Relaxed crystal structures

Sr7W4O19 (C2/m), relaxed in r2SCAN:
{"group": "C2/m", "cell": {"a": 13.728, "b": 5.597, "c": 10.442, "beta": 98.17}, "sites": [["Sr", "2a", 0, 0, 0], ["Sr", "4i", 0.0829, 0, 0.6615], ["Sr", "4i", 0.2924, 0, 0.9125], ["Sr", "4i", 0.3604, 0, 0.5474], ["W", "4i", 0.1748, 0, 0.2825], ["W", "4i", 0.4638, 0, 0.1808], ["O", "2b", 0, 0.5, 0], ["O", "4i", 0.1007, 0, 0.4277], ["O", "4i", 0.1949, 0, 0.1118], ["O", "4i", 0.4535, 0, 0.3559], ["O", "8j", 0.0713, 0.2598, 0.2149], ["O", "8j", 0.1219, 0.2549, 0.8706], ["O", "8j", 0.2426, 0.2582, 0.6539]]}
